Relaxed structures from a DFT study of interstitial H at the intrinsic stacking fault on (111) in AlN (F-43m)

They can include metastable forms and reference structures, such as a clean host or a free molecule. Learned potentials proposed many of the starting structures, and made any amorphous part.

A guest at one site (Al132HN132, charge +1), relaxed in r2SCAN:
265
Lattice="9.2705 -5.3523 0 0 10.7047 0 0 0 27.7095" pbc="T T T"
Al 7.726 -2.681 0.029
Al 3.09 -0.005 0.028
Al 6.18 -0.004 0.028
Al 1.545 2.672 0.028
Al 4.634 2.672 0.029
Al 7.725 2.671 0.028
Al 0 5.348 0.026
Al 3.09 5.348 0.026
Al 6.18 5.348 0.028
Al 1.545 8.022 0.027
Al 4.636 8.024 0.028
Al 0 10.699 0.028
N 7.726 -2.679 1.918
N 3.09 -0.003 1.917
N 6.18 -0.002 1.917
N 1.545 2.674 1.917
N 4.634 2.674 1.918
N 7.725 2.674 1.917
N 0 5.35 1.916
N 3.09 5.35 1.916
N 6.18 5.35 1.917
N 1.545 8.025 1.916
N 4.635 8.026 1.917
N 0 10.702 1.917
Al 4.635 -0.894 2.548
Al 7.725 -0.894 2.548
Al 0 1.782 2.548
Al 3.09 1.782 2.548
Al 6.18 1.782 2.548
Al 1.545 4.458 2.547
Al 4.635 4.458 2.548
Al 7.725 4.458 2.548
Al 0 7.134 2.547
Al 3.09 7.134 2.547
Al 6.18 7.134 2.548
Al 1.545 9.81 2.548
N 6.18 -3.568 4.44
N 1.545 -0.892 4.44
N 4.635 -0.892 4.441
N 7.725 -0.892 4.44
N 0 1.784 4.441
N 3.09 1.784 4.441
N 6.18 1.784 4.44
N 1.545 4.461 4.44
N 4.635 4.461 4.44
N 7.725 4.46 4.441
N 0 7.137 4.44
N 3.09 7.137 4.44
Al 7.725 -4.46 5.068
Al 3.09 -1.784 5.067
Al 6.18 -1.784 5.067
Al 1.545 0.892 5.068
Al 4.635 0.893 5.068
Al 7.725 0.893 5.067
Al 0 3.569 5.067
Al 3.09 3.569 5.067
Al 6.18 3.569 5.067
Al 1.545 6.245 5.067
Al 4.635 6.245 5.067
Al 0 8.921 5.067
N 7.726 -4.457 6.963
N 3.09 -1.781 6.963
N 6.181 -1.781 6.963
N 1.545 0.895 6.964
N 4.635 0.895 6.963
N 7.725 0.895 6.962
N 0 3.571 6.963
N 3.09 3.571 6.963
N 6.18 3.571 6.963
N 1.545 6.248 6.963
N 4.635 6.247 6.962
N 0 8.924 6.963
Al 4.635 -2.673 7.586
Al 7.726 -2.673 7.586
Al 0 0.003 7.587
Al 3.09 0.003 7.587
Al 6.18 0.003 7.586
Al 1.545 2.679 7.587
Al 4.635 2.679 7.586
Al 7.725 2.679 7.586
Al 0 5.356 7.585
Al 3.09 5.356 7.585
Al 6.18 5.356 7.586
Al 1.545 8.032 7.587
N 4.635 -2.671 9.484
N 7.726 -2.671 9.485
N 0 0.006 9.487
N 3.09 0.006 9.487
N 6.18 0.006 9.484
N 1.545 2.682 9.486
N 4.634 2.682 9.485
N 7.725 2.682 9.484
N 0 5.359 9.484
N 3.09 5.359 9.484
N 6.181 5.358 9.484
N 1.545 8.035 9.486
Al 6.18 -3.562 10.103
Al 1.545 -0.886 10.107
Al 4.635 -0.887 10.104
Al 7.725 -0.886 10.103
Al 0 1.79 10.106
Al 3.09 1.79 10.106
Al 6.18 1.79 10.103
Al 1.545 4.467 10.103
Al 4.636 4.467 10.103
Al 7.725 4.466 10.104
Al 0 7.143 10.105
Al 3.09 7.143 10.105
N 6.179 -3.56 12.004
N 1.545 -0.883 12.012
N 4.635 -0.885 12.006
N 7.724 -0.883 12.004
N 0 1.792 12.011
N 3.09 1.792 12.011
N 6.181 1.793 12.004
N 1.545 4.47 12.003
N 4.636 4.469 12.004
N 7.725 4.467 12.006
N 0 7.145 12.006
N 3.09 7.145 12.006
Al 7.721 -4.453 12.619
Al 3.091 -1.777 12.623
Al 6.181 -1.776 12.622
Al 1.545 0.901 12.627
Al 4.639 0.899 12.619
Al 7.725 0.901 12.622
Al -0.001 3.581 12.618
Al 3.091 3.581 12.618
Al 6.18 3.576 12.622
Al 9.269 3.576 12.623
Al 1.545 6.254 12.622
Al 4.635 6.253 12.622
N 7.719 -4.452 14.511
N 3.091 -1.774 14.518
N 6.181 -1.775 14.515
N 9.269 -1.768 14.51
N 1.545 0.905 14.532
N 4.641 0.9 14.511
N 7.726 0.903 14.515
N 3.091 3.584 14.51
N 6.18 3.578 14.515
N 1.545 6.255 14.515
N 4.634 6.255 14.515
N -0.001 8.93 14.518
Al 6.176 -3.557 15.122
Al 9.253 -3.548 15.096
Al 1.545 -0.891 15.113
Al 4.638 -0.882 15.12
Al 7.723 -0.879 15.12
Al 3.107 1.804 15.096
Al 6.184 1.795 15.122
Al 1.545 4.473 15.118
Al 4.637 4.473 15.12
Al 7.722 4.47 15.12
Al 0 7.144 15.121
Al 3.09 7.144 15.121
N 6.177 -3.558 17.015
N 9.251 -3.546 16.997
N 1.545 -0.871 17.026
N 4.636 -0.88 17.014
N 7.723 -0.881 17.014
N 3.109 1.807 16.997
N 6.183 1.794 17.015
N 1.545 4.468 17.013
N 4.637 4.472 17.014
N 7.724 4.472 17.014
N 0.002 7.147 17.015
N 3.088 7.147 17.015
Al 1.545 0.951 17.456
Al 7.714 -4.453 17.623
Al 3.103 -1.78 17.619
Al 6.181 -1.776 17.626
Al 9.265 -1.765 17.617
Al 4.646 0.899 17.623
Al 7.727 0.901 17.625
Al 3.095 3.587 17.617
Al 6.179 3.577 17.626
Al 9.257 3.572 17.619
Al 1.545 6.253 17.625
Al 4.633 6.253 17.625
H 1.545 -0.167 19.089
N 3.086 -1.77 19.53
N 6.177 -1.783 19.527
N 1.545 0.789 19.491
N 4.656 0.898 19.528
N 7.737 0.888 19.525
N 0.007 3.541 19.52
N 3.083 3.541 19.52
N 6.183 3.569 19.527
N 1.545 6.24 19.525
N 4.623 6.24 19.525
N 7.704 6.25 19.528
N 0.003 8.934 19.53
Al 7.714 -2.673 20.164
Al 3.21 -0.029 20.227
Al 6.203 -0.003 20.162
Al 1.545 2.693 20.158
Al 4.646 2.679 20.164
Al 7.722 2.666 20.161
Al 0.005 5.344 20.158
Al 3.084 5.344 20.158
Al 6.157 5.349 20.162
Al 9.15 5.324 20.227
Al 1.545 8.016 20.169
Al 4.638 8.018 20.161
N 1.545 2.643 22.028
N 0.002 5.338 22.047
N 3.088 5.338 22.047
N 7.725 -2.683 22.052
N 3.099 -0.008 22.074
N 6.182 -0.007 22.053
N 4.635 2.67 22.052
N 7.726 2.669 22.051
N 6.178 5.345 22.053
N 9.261 5.344 22.074
N 1.545 8.021 22.052
N 4.634 8.021 22.051
Al 9.262 -3.573 22.699
Al 4.65 -0.908 22.708
Al 7.727 -0.899 22.692
Al 3.098 1.78 22.699
Al 6.181 1.776 22.691
Al 1.545 4.447 22.683
Al 7.71 4.444 22.708
Al 4.633 4.453 22.692
Al 0 7.124 22.689
Al 3.09 7.124 22.689
Al 6.179 7.129 22.691
Al 1.545 9.798 22.699
N 4.637 -0.901 24.586
N 7.726 -0.899 24.578
N 0 1.778 24.579
N 3.089 1.778 24.579
N 6.179 1.777 24.577
N 1.545 4.447 24.568
N 4.634 4.454 24.578
N 7.723 4.452 24.586
N 0 7.128 24.575
N 3.09 7.128 24.575
N 6.181 7.13 24.577
N 1.545 9.805 24.58
Al 6.183 -1.792 25.219
Al 1.545 0.885 25.218
Al 4.636 0.886 25.218
Al 7.725 0.886 25.215
Al -0.001 3.562 25.216
Al 3.09 3.562 25.216
Al 6.177 3.56 25.219
Al 1.545 6.235 25.21
Al 4.635 6.238 25.215
Al 7.724 6.238 25.218
Al -0.001 8.911 25.217
Al 3.09 8.911 25.217
N 6.181 -1.789 27.105
N 1.545 0.887 27.103
N 4.634 0.887 27.104
N 7.725 0.887 27.102
N 0 3.564 27.102
N 3.089 3.564 27.102
N 6.179 3.563 27.105
N 1.545 6.238 27.098
N 4.635 6.24 27.102
N 7.726 6.24 27.104
N 0 8.915 27.103
N 3.09 8.915 27.103
